Relaxed structures: Ca3SnSe4

In Ca3SnSe4, every Sn atom was replaced by Ge or Pb. Each began in the structure of Ca3SnSe4, and the atoms and the lattice relaxed within its symmetry.

Ca3SnSe4 (P4/mmm), relaxed in r2SCAN (VASP):
{"group": "P4/mmm", "cell": {"a": 4.219, "c": 11.976}, "sites": [["Ca", "1a", 0, 0, 0], ["Ca", "2h", 0.5, 0.5, 0.2494], ["Se", "1c", 0.5, 0.5, 0], ["Se", "1d", 0.5, 0.5, 0.5], ["Se", "2g", 0, 0, 0.2479], ["Sn", "1b", 0, 0, 0.5]]}

Ca3SnSe4 (P4/mmm), relaxed in PBEsol (GPAW):
{"group": "P4/mmm", "cell": {"a": 4.172, "c": 11.841}, "sites": [["Ca", "1a", 0, 0, 0], ["Ca", "2h", 0.5, 0.5, 0.2494], ["Se", "1c", 0.5, 0.5, 0], ["Se", "1d", 0.5, 0.5, 0.5], ["Se", "2g", 0, 0, 0.2481], ["Sn", "1b", 0, 0, 0.5]]}

Ca3SnSe4 (P4/mmm), relaxed in WC (ABINIT):
{"group": "P4/mmm", "cell": {"a": 4.171, "c": 11.835}, "sites": [["Ca", "1a", 0, 0, 0], ["Ca", "2h", 0.5, 0.5, 0.2492], ["Se", "1c", 0.5, 0.5, 0], ["Se", "1d", 0.5, 0.5, 0.5], ["Se", "2g", 0, 0, 0.2477], ["Sn", "1b", 0, 0, 0.5]]}

Ca3SnSe4 (P4/mmm), relaxed in vdW-DF-cx (SIESTA):
{"group": "P4/mmm", "cell": {"a": 4.205, "c": 11.923}, "sites": [["Ca", "1a", 0, 0, 0], ["Ca", "2h", 0.5, 0.5, 0.2492], ["Se", "1c", 0.5, 0.5, 0], ["Se", "1d", 0.5, 0.5, 0.5], ["Se", "2g", 0, 0, 0.2468], ["Sn", "1b", 0, 0, 0.5]]}

Ca3GeSe4 (P4/mmm), unstable to distortion according to a learned potential, relaxed in PBEsol (GPAW):
{"group": "P4/mmm", "cell": {"a": 4.102, "c": 11.663}, "sites": [["Ca", "1a", 0, 0, 0], ["Ca", "2h", 0.5, 0.5, 0.2529], ["Ge", "1b", 0, 0, 0.5], ["Se", "1c", 0.5, 0.5, 0], ["Se", "1d", 0.5, 0.5, 0.5], ["Se", "2g", 0, 0, 0.2555]]}

Ca3PbSe4 (P4/mmm), relaxed in PBEsol (GPAW):
{"group": "P4/mmm", "cell": {"a": 4.204, "c": 11.899}, "sites": [["Ca", "1a", 0, 0, 0], ["Ca", "2h", 0.5, 0.5, 0.2482], ["Pb", "1b", 0, 0, 0.5], ["Se", "1c", 0.5, 0.5, 0], ["Se", "1d", 0.5, 0.5, 0.5], ["Se", "2g", 0, 0, 0.2453]]}

Ca3PbSe4 (P4/mmm), relaxed in WC (ABINIT):
{"group": "P4/mmm", "cell": {"a": 4.204, "c": 11.894}, "sites": [["Ca", "1a", 0, 0, 0], ["Ca", "2h", 0.5, 0.5, 0.248], ["Pb", "1b", 0, 0, 0.5], ["Se", "1c", 0.5, 0.5, 0], ["Se", "1d", 0.5, 0.5, 0.5], ["Se", "2g", 0, 0, 0.2449]]}

Ca3PbSe4 (P4/mmm), relaxed in vdW-DF-cx (SIESTA):
{"group": "P4/mmm", "cell": {"a": 4.234, "c": 11.973}, "sites": [["Ca", "1a", 0, 0, 0], ["Ca", "2h", 0.5, 0.5, 0.2481], ["Pb", "1b", 0, 0, 0.5], ["Se", "1c", 0.5, 0.5, 0], ["Se", "1d", 0.5, 0.5, 0.5], ["Se", "2g", 0, 0, 0.2444]]}

Ca3GeSe4 (P4/mmm), held on the lattice of Ca3SnSe4, relaxed in r2SCAN (VASP):
{"group": "P4/mmm", "cell": {"a": 4.22, "c": 11.977}, "sites": [["Ca", "1a", 0, 0, 0], ["Ca", "2h", 0.5, 0.5, 0.2537], ["Ge", "1b", 0, 0, 0.5], ["Se", "1c", 0.5, 0.5, 0], ["Se", "1d", 0.5, 0.5, 0.5], ["Se", "2g", 0, 0, 0.2552]]}

Ca3GeSe4 (P4/mmm), held on the lattice of Ca3SnSe4, relaxed in PBEsol (GPAW):
{"group": "P4/mmm", "cell": {"a": 4.172, "c": 11.842}, "sites": [["Ca", "1a", 0, 0, 0], ["Ca", "2h", 0.5, 0.5, 0.2536], ["Ge", "1b", 0, 0, 0.5], ["Se", "1c", 0.5, 0.5, 0], ["Se", "1d", 0.5, 0.5, 0.5], ["Se", "2g", 0, 0, 0.2559]]}
